Relaxed structures from a DFT study of gaseous VCl4; name: vanadium tetrachloride

They can include metastable forms and fragments. An ion may have rearranged or come apart. Learned potentials proposed many of the starting structures.

The cation of VCl4 (4 Cl and 1 V atoms, charge +1, singlet), relaxed in ωB97X-D3(BJ):
5
pbc="F F F"
V -0.001 0 -0.001
Cl -0.471 1.857 -0.712
Cl -0.901 -0.283 1.812
Cl 2.025 -0.152 0.218
Cl -0.651 -1.422 -1.317

The anion of VCl4 (4 Cl and 1 V atoms, charge -1, triplet), relaxed in ωB97X-D3(BJ):
5
pbc="F F F"
V 0 0 0
Cl -0.132 1.82 -1.289
Cl -1.183 0.326 1.868
Cl 2.137 -0.388 0.528
Cl -0.823 -1.758 -1.107
